Relaxed structures from a DFT study of these cases:
- tetraisopropoxohafnium adsorbed on a full inhibitor layer of acetic acid (bound by AcOH + NH2* → C2H3O2* + NH3; 4.3 per nm²) on amorphous Si3N4 with 4.3 NH2 and 4.3 NH per nm²
- the reaction N-H* + Hf(OiPr)4 → N-Hf(OiPr)3* + iPrOH (Hf(OiPr)4 = tetraisopropoxohafnium) at a full inhibitor layer of acetic acid (bound by AcOH + NH2* → C2H3O2* + NH3; 4.3 per nm²) on amorphous Si3N4 with 4.3 NH2 and 4.3 NH per nm²
- the reaction [C2H3O2]* + Hf(OiPr)4 → OiPr* + [C2H3O2]Hf(OiPr)3 (Hf(OiPr)4 = tetraisopropoxohafnium) at a full inhibitor layer of acetic acid (bound by AcOH + NH2* → C2H3O2* + NH3; 4.3 per nm²) on amorphous Si3N4 with 4.3 NH2 and 4.3 NH per nm²
- tetraisopropoxohafnium adsorbed on a full inhibitor layer of acetic acid (bound by AcOH + NH2* → C2H3O2* + NH3; 4.3 per nm²), less one molecule per cell, on amorphous Si3N4 with 4.3 NH2 and 4.3 NH per nm²
- the reaction N-H* + Hf(OiPr)4 → N-Hf(OiPr)3* + iPrOH (Hf(OiPr)4 = tetraisopropoxohafnium) at a full inhibitor layer of acetic acid (bound by AcOH + NH2* → C2H3O2* + NH3; 4.3 per nm²), less one molecule per cell, on amorphous Si3N4 with 4.3 NH2 and 4.3 NH per nm²
- the reaction [C2H3O2]* + Hf(OiPr)4 → OiPr* + [C2H3O2]Hf(OiPr)3 (Hf(OiPr)4 = tetraisopropoxohafnium) at a full inhibitor layer of acetic acid (bound by AcOH + NH2* → C2H3O2* + NH3; 4.3 per nm²), less one molecule per cell, on amorphous Si3N4 with 4.3 NH2 and 4.3 NH per nm²

They can include metastable forms and reference structures, such as a clean host or a free molecule. Learned potentials proposed many of the starting structures, and made any amorphous part.

A slab (C9H36N42O7Si31), relaxed in r2SCAN+rVV10 with the first 39 atoms held:
125
Lattice="10.7284 0 0 0.5929 10.8538 0 0 0 30" pbc="T T F"
H 2.188 4.547 6
H 5.754 2.33 6.18
H 10.494 4.261 6.169
H 3.997 7.335 6.398
H 6.981 8.052 6.417
H 3.483 2.948 6.589
H 6.258 10.457 6.727
H 5.228 4.859 6.786
Si 1.007 4.577 6.898
H 1.956 8.568 7.009
H 10.335 1.802 7.178
N 3.734 6.919 7.282
Si 5.192 1.868 7.478
N 3.711 2.662 7.536
N 8.811 6.255 7.483
H 2.967 10.382 7.474
N 5.474 0.144 7.553
H 8.732 0.884 7.606
H 11.187 8.916 7.608
N 0.959 6.191 7.706
Si 7.428 7.49 7.714
N 8.138 0.096 7.828
Si 4.791 5.75 7.882
Si 2.231 7.385 7.867
N 10.335 8.554 8.019
N 1.193 3.546 8.275
Si 10.277 6.88 8.401
N 3.258 10.443 8.433
Si 10.619 2.415 8.501
N 6.178 6.616 8.522
Si 6.697 0.455 8.707
N 6.376 2.136 8.839
Si 2.889 3.427 8.774
Si 9.291 9.658 8.783
Si 8.696 4.95 8.914
N 7.897 8.588 8.904
N 9.094 3.269 8.985
N 3.942 4.813 9.137
N 2.371 7.853 9.543
Si 2.258 0.796 9.613
N 0.538 1.138 9.556
Si 3.479 9.262 9.639
Si 7.493 3.033 9.833
N 9.797 5.965 9.787
N 7.275 4.747 9.894
N 3.08 2.263 9.996
N 4.977 8.636 10.001
Si 6.628 8.929 10.018
Si 6.407 6.2 10.215
N 7.102 10.534 10.346
N 9.646 10.516 10.311
Si 3.926 5.084 10.828
N 3.403 10.564 10.812
Si 10.525 0.267 10.896
Si 1.98 7.084 11.109
N 6.982 7.618 11.116
N 5 6.283 11.232
N 2.302 5.347 11.283
N 7.767 2.445 11.444
Si 10.043 5.755 11.448
Si 8.432 10.331 11.51
Si 3.649 2.447 11.623
N 4.65 3.784 11.624
Si 4.748 7.947 11.641
N 0.951 9.684 11.625
N 0.389 7.061 11.742
N 10.517 4.114 11.812
N 3.057 8.019 12.139
N 4.724 1.252 12.227
N 10.471 1.368 12.25
Si 9.413 2.769 12.286
Si 1.439 4.231 12.314
Si 4.332 10.704 12.282
Si 10.633 8.566 12.43
N 8.949 8.841 12.351
Si 6.435 1.73 12.487
N 8.734 6.022 12.514
Si 7.927 7.489 12.515
N 2.204 2.701 12.565
H 4.928 4.091 12.552
N 5.206 9.278 12.686
N 7.344 0.354 12.893
Si 2.127 9.359 12.856
H 6.14 9.503 12.999
Si 1.243 1.396 13.228
H 8.525 5.285 13.185
N 2.902 10.84 13.322
O 6.273 2.874 13.706
H 7.903 10.715 13.782
N 9.025 3.241 13.899
O 1.307 4.948 13.862
O 6.964 7.368 13.877
N 0.852 8.783 13.881
O 3.511 5.224 14.19
H 8.549 2.534 14.447
H 9.882 3.455 14.401
C 2.363 5.351 14.566
H 0.938 8.085 14.603
O 0.741 1.764 14.732
C 6.757 8.177 14.936
C 6.108 2.579 15.013
O 7.348 9.215 15.099
H 3.398 1.678 15.254
H 4.926 7.145 15.296
O 6.082 1.446 15.426
H 5.136 4.397 15.513
H 6.883 4.438 15.658
C 6.002 3.818 15.841
H 1.478 0.269 15.931
C 2.003 5.974 15.886
C 5.725 7.621 15.864
C 1.378 1.361 15.956
H 0.928 6.058 16.024
H 2.476 6.955 15.956
C 2.755 1.983 16.079
H 2.678 3.073 16.079
H 6.188 6.847 16.484
H 5.353 8.414 16.507
H 2.425 5.364 16.687
H 10.195 1.306 16.947
H 5.923 3.559 16.894
H 3.238 1.669 17.007
C 0.448 1.763 17.081
H 0.328 2.85 17.096
H 0.851 1.449 18.045

A molecule (C11H24HfO5), relaxed in r2SCAN+rVV10:
41
C11H24HfO5
C 2.435 -3.338 -2.898
C 1.696 -2.256 -2.187
O 1.627 -1.081 -2.649
O 1.113 -2.504 -1.075
H 2.831 -2.981 -3.844
H 1.767 -4.185 -3.058
H 3.247 -3.689 -2.26
Hf 0.411 -0.427 -0.881
C 0.028 -2.545 2.43
C -0.967 -1.526 1.9
C -1.349 -0.494 2.948
O -0.425 -0.873 0.78
H 0.302 -3.252 1.646
H -0.392 -3.098 3.273
H 0.935 -2.037 2.768
H -1.877 -2.053 1.577
H -2.044 0.235 2.529
H -0.459 0.036 3.294
H -1.823 -0.971 3.808
C -3.028 0.974 -0.791
C -2.292 0.862 -2.116
C -2.046 2.22 -2.752
O -1.061 0.202 -1.933
H -2.449 1.587 -0.095
H -3.166 -0.011 -0.344
H -4.007 1.437 -0.928
H -2.891 0.251 -2.806
H -1.454 2.844 -2.078
H -1.498 2.108 -3.687
H -2.989 2.73 -2.957
C 2.647 1.261 1.77
C 2.017 1.945 0.568
C 0.82 2.797 0.959
O 1.622 0.974 -0.377
H 1.909 0.616 2.254
H 2.999 1.995 2.497
H 3.492 0.646 1.459
H 2.768 2.583 0.083
H 0.063 2.17 1.439
H 0.379 3.262 0.076
H 1.111 3.585 1.657
